YCuAu4 (R3m)

YCuAu4 was built from YPdAu4 (R3m; itself a constructed crystal) by replacing Pd by Cu.

Our DFT code relaxed the cell in r2SCAN, with our DFT code's soft PAW datasets, plane waves to 500 eV, Gaussian smearing of 0.1 eV. A copy was also relaxed with PBEsol (our DFT code).

Computing times, on virtual CPUs of a shared AMD EPYC server
Method | k-points | One run
r2SCAN (our DFT code) | 9×9×9 | 1.9 min on 1 CPU
PBEsol (our DFT code) | 9×9×9 | 63 s on 1 CPU
r2SCAN-L (VASP) | 9×9×9 | not given
SCAN (VASP) | 9×9×9 | not given
HSE06 (our DFT code) | 7×7×7 | 84 s on 6 CPUs
HSEsol (our DFT code) | 7×7×7 | 71 s on 6 CPUs
One run is the wall time to compute the 6-atom cell from scratch, at fixed geometry with those k-points, plus any analysis of its bands, orbitals and charges, which differs between methods.

The plasma energy is the unscreened one, from the bands' slopes on the Fermi surface, which was sampled on a fine grid of its own, and not on the k-mesh. It is not the plasmon's energy, which is shifted by transitions between bands. Among metals that have been measured, Drude fits to optical data mostly come within 10% of such values for simple and noble metals. They are up to about 40% lower for transition metals and their compounds, and lower still for strongly correlated ones. The mean over directions is a root mean square. Spin-orbit coupling can matter with Au: in tests on metals with 5d elements, it lowered the plasma energy by 5% typically and 17% at most. The resistivity is only the part that phonons cause in a perfect, ordered crystal, by the Boltzmann equation with harmonic phonons and no thermal expansion. In tests, half of 74 compounds measured 1.1 to 2 times r2SCAN's value, or 1.2 to 2.1 times PBEsol's, in part from their defects. A quarter measured more, carbides often several times as much, and a few about a third less than was computed. Spin-orbit coupling is left out, and can matter with Au: in tests with Ta, W, Re, Ir and Pt, leaving it out put the resistivity 4 to 36% low. With a mean free path under about 3 nm a real metal's resistivity begins to saturate. That is left out, and may be why PBEsol puts titanium's and vanadium's about 25% high. Vanadium's is 60% high in r2SCAN, which makes its coupling too strong. The mean over directions is the inverse of the mean conductivity, and is near a polycrystal's value.

The crystal is trigonal (R3m). Its primitive cell in fractional coordinates:
a, b, c = 5.227, 5.227, 5.227 Å; α, β, γ = 63.81°, 63.81°, 63.81°
Y 0.0058 0.0058 0.0058
Cu 0.6258 0.6258 0.6258
Au 0.2541 0.2541 0.2541
Au 0.626 0.1273 0.626
Au 0.1273 0.626 0.626
Au 0.626 0.626 0.1273

Property | Method and value
Formation energy (eV/atom) | r2SCAN gives −0.485, PBEsol gives −0.469
Volume per atom (Å³) | r2SCAN gives 18.25, PBEsol gives 17.73
Resistivity from phonons at 300 K (mean over directions), in μΩ cm | r2SCAN gives 72.7, PBEsol gives 49.9
Drude plasma energy (mean over directions), in eV | r2SCAN gives 3.69, PBEsol gives 3.34

It has no band gap in r2SCAN. It has none in HSE06 or HSEsol either.

At 0 K, r2SCAN finds no imaginary vibration in a supercell of 48 atoms.